Relaxed point defects in Al2Se3O12 (R-3)

Each is one defect in a periodic cell, named by the atoms that it adds and removes. Nearby atoms may have rearranged, and its site needn't be the most stable one. Unless it was free, the lattice is the bulk crystal's, which may come from another functional.

Si in place of one Al atom (Al11O72Se18Si, charge -3), loosely relaxed in HSE06:
102
Lattice="0 4.7972 -7.4293 0 9.5944 7.4293 12.4635 7.1958 0" pbc="T T T"
Al 8.373 9.574 -6.938
O 2.877 6.518 -6.566
O 11.34 11.073 -6.192
O 8.171 11.187 -5.919
O 7.159 8.712 -5.806
Si 0.278 4.491 -5.431
O 12.065 13.326 -5.317
O 1.552 5.093 -4.368
O 3.858 5.804 -4.371
O 3.396 8.602 -4.186
O 7.581 12.938 -4.072
O 9.932 14.265 -4.116
O 5.828 7.445 -4.02
Al 4.062 7.128 -3.178
O 4.934 10.746 -3.087
Al 8.359 14.332 -3.078
O 11.095 11.867 -2.973
O 2.558 7.26 -2.171
Se 0.962 6.785 -2.027
O 9.294 15.538 -1.984
Se 1.115 3.006 -1.905
O 4.685 5.842 -1.896
O 4.905 8.339 -1.895
Se 1.78 12.097 -1.854
O 8.85 12.988 -1.909
O 6.876 14.639 -1.932
Se 5.919 4.809 -1.76
Se 9.485 6.849 -1.812
Se 9.49 17.134 -1.754
Se 5.262 9.903 -1.736
Se 10.11 11.955 -1.718
Se 5.38 14.043 -1.71
O 2.737 2.968 -1.452
O 0.206 8.176 -1.457
O 6.861 10.127 -1.478
O 9.469 10.457 -1.473
O 1.246 10.599 -1.5
O 8.416 7.997 -1.355
O 11.037 17.458 -1.402
O 2.944 12.601 -0.832
O 1.123 5.787 -0.664
O 6.871 5.384 -0.555
O 8.451 17.57 -0.565
O 0.204 3.236 -0.476
O 4.378 10.425 -0.468
O 5.515 12.89 -0.547
Al 0.046 9.6 -0.358
Al 8.299 9.583 -0.366
O 10.857 12.52 -0.369
Al 0.031 4.806 0.426
Al 4.145 12.055 0.493
O 4.012 4.098 0.634
O 9.79 8.945 0.71
O 1.52 8.961 0.669
O 8.125 11.146 0.684
O 12.393 18.316 0.693
O 7.055 8.747 0.798
O 1.455 14.11 0.846
O 11.272 15.866 0.769
O 5.557 16.302 0.75
O 2.898 11.145 1.534
O 3.872 13.553 1.501
O 9.814 18.705 1.497
O 1.438 4.272 1.604
O 12.27 13.479 1.625
O 11.296 11.016 1.733
O 5.568 11.409 1.651
Se 3.017 4.546 1.854
Se 7.111 7.551 1.918
Se 10.75 9.503 1.911
Se 2.395 9.631 1.873
Se 7.158 11.651 1.908
Se 2.816 14.79 1.87
Se 11.431 18.984 1.871
O 3.272 6.142 2.006
Se 11.306 14.747 1.958
O 7.71 15.727 2.019
Se 6.522 16.834 1.95
O 5.615 6.959 2.083
O 3.696 8.676 2.084
O 7.435 13.233 2.073
O 9.772 14.223 2.096
O 0.218 12.618 2.837
O 11.344 17.822 3.089
Al 4.116 7.251 3.241
Al 8.311 14.44 3.236
O 1.573 9.743 3.26
O 7.547 10.861 3.274
O 11.847 15.301 3.395
O 2.472 7.173 4.1
O 8.989 15.92 4.158
O 4.849 8.629 4.308
O 9.167 13.125 4.289
O 6.756 14.331 4.272
Al 12.431 16.962 4.279
O 0.777 10.977 5.33
O 0.597 8.399 5.536
O 10.973 17.058 5.535
O 5.394 12.886 5.95
O 4.345 10.43 6.113
O 9.497 15.188 6.654
Al 4.055 12.061 7.095

Si in place of one Al atom (Al11O72Se18Si, atomic moments summing to 0.9 μB), loosely relaxed in HSE06:
102
Lattice="0 4.7972 -7.4293 0 9.5944 7.4293 12.4635 7.1958 0" pbc="T T T"
Al 8.307 9.609 -7.03
O 2.901 6.331 -6.763
O 7.056 8.688 -5.949
O 8.149 11.149 -5.947
O 1.339 4.726 -5.538
O 11.513 10.924 -5.484
O 11.91 13.295 -5.341
Si 12.461 11.929 -4.305
O 3.399 5.774 -4.178
O 5.731 7.285 -4.198
O 3.32 8.534 -4.157
O 7.598 12.955 -4.163
O 9.871 14.433 -4.131
O 0.752 3.428 -3.631
O 0.674 6.087 -3.269
O 5.049 10.68 -3.25
O 10.919 11.897 -3.305
Al 4.16 7.185 -3.182
Al 8.29 14.379 -3.153
O 4.687 5.814 -2.006
O 2.669 7.356 -2.028
O 5.061 8.33 -1.98
O 8.876 12.994 -1.995
O 6.867 14.598 -1.974
O 9.223 15.528 -1.975
Se 10.124 11.977 -1.86
Se 1.118 2.907 -1.8
Se 5.953 4.818 -1.849
Se 1.177 6.764 -1.849
Se 9.527 6.851 -1.831
Se 5.33 9.922 -1.841
Se 1.776 12.025 -1.845
Se 5.354 14.037 -1.824
Se 9.487 17.118 -1.829
O 9.58 10.471 -1.554
O 2.777 2.995 -1.506
O 0.154 7.994 -1.531
O 8.48 8.047 -1.46
O 6.901 10.204 -1.498
O 1.236 10.523 -1.494
O 11.063 17.395 -1.502
O 6.919 5.465 -0.694
O 1.247 5.632 -0.672
O 4.312 10.449 -0.673
O 2.754 12.642 -0.688
O 11.079 12.565 -0.674
O 8.477 17.643 -0.653
O 5.42 12.904 -0.642
O 0.144 3.099 -0.374
Al 0.007 9.583 -0.42
Al 8.319 9.594 -0.416
Al 4.146 11.994 0.404
Al 0.004 4.717 0.475
O 4.025 3.958 0.685
O 7.065 8.721 0.693
O 1.413 8.946 0.657
O 9.761 8.969 0.683
O 8.174 11.144 0.652
O 11.217 15.884 0.659
O 5.565 16.145 0.655
O 12.315 18.367 0.665
O 2.894 11.082 1.46
O 5.572 11.387 1.494
O 3.893 13.523 1.507
O 12.296 13.519 1.483
O 9.724 18.621 1.488
O 1.434 4.199 1.583
O 11.233 11.071 1.663
Se 7.107 7.553 1.84
Se 2.375 9.582 1.825
Se 7.146 11.662 1.824
Se 2.909 14.781 1.82
Se 11.291 14.753 1.848
Se 6.53 16.774 1.818
Se 11.292 18.883 1.831
Se 3.011 4.477 1.859
Se 10.675 9.56 1.899
O 3.255 6.073 1.985
O 5.603 6.974 1.973
O 3.637 8.58 1.982
O 7.413 13.25 1.976
O 9.783 14.179 2.004
O 7.792 15.771 1.977
Al 4.156 7.204 3.172
O 1.588 9.713 3.235
O 7.444 10.898 3.228
Al 8.326 14.404 3.169
O 11.805 15.405 3.244
O 11.524 18.106 3.229
O 2.567 7.085 4.172
O 4.857 8.604 4.195
O 9.193 13.077 4.193
O 6.742 14.29 4.164
O 9.015 15.827 4.185
Al 0.04 9.688 4.292
O 0.543 8.269 5.45
O 0.898 10.879 5.387
O 11.02 17.046 5.454
O 4.328 10.455 5.933
O 5.458 12.908 5.954
O 9.592 15.288 6.754
Al 4.141 12.021 6.987
